Crystal record: Y2Zn3Al (Cm)

The starting structure is a guess, made by putting other elements into another crystal's structure, and relaxing or resizing it with learned potentials.

The DFT code relaxed the cell in r2SCAN, with the DFT code's soft PAW datasets, plane waves to 500 eV, Gaussian smearing of 0.1 eV. A copy was also relaxed with the hybrid HSE06.

Computing times, on virtual CPUs of a shared AMD EPYC server
Method | k-points | One run
r2SCAN | 10×10×7 | 1.9 min on 1 CPU
r2SCAN+SOC | 10×10×7 | 2 min on 4 CPUs
HSE06 | 8×8×6 | 89 s on 6 CPUs
HISS | 8×8×6 | 74 s on 6 CPUs
One run is the wall time to compute the 6-atom cell from scratch, at fixed geometry with those k-points, plus any analysis of its bands, orbitals and charges, which differs between methods.

The plasma energy is the unscreened one, from the bands' slopes on the Fermi surface, which was sampled on a fine grid of its own, and not on the k-mesh. It is not the plasmon's energy, which is shifted by transitions between bands. Among metals that have been measured, Drude fits to optical data mostly come within 10% of such values for simple and noble metals. They are up to about 40% lower for transition metals and their compounds, and lower still for strongly correlated ones. The mean over directions is a root mean square. The resistivity is only the part that phonons cause in a perfect, ordered crystal, by the Boltzmann equation with harmonic phonons and no thermal expansion. In tests, half of 74 compounds measured 1.1 to 2 times r2SCAN's value, or 1.2 to 2.1 times PBEsol's, in part from their defects. A quarter measured more, carbides often several times as much, and a few about a third less than was computed. The mean over directions is the inverse of the mean conductivity, and is near a polycrystal's value. HSE06 tends to make a metal's bands too wide and its moments too large, so a GGA is often nearer to measurement.

The crystal is monoclinic (Cm). Its primitive cell in POSCAR format:
Y2Zn3Al
1.0
5.1708 -2.2241 -0.0057
5.1708 2.2241 -0.0057
-4.8994 0 5.2329
Al Zn Y
1 3 2
Direct
0.6329 0.6329 0.8359
0.6362 0.6362 0.4353
0.3064 0.3064 0.0101
0.3035 0.3035 0.6034
0.0046 0.0046 0.0066
0.938 0.938 0.4355

Method | Formation energy (eV/atom) | Volume per atom (Å³) | Resistivity from phonons at 300 K (mean over directions), in μΩ cm | Drude plasma energy (mean over directions), in eV
r2SCAN | −0.498 | 20.04 | 37.9 | 3.43
HSE06 | −0.482 | 20.50 | n/a | n/a

It has no band gap in r2SCAN. It has none in HSE06 or HISS either.

At 0 K, r2SCAN finds no imaginary vibration in a supercell of 192 atoms.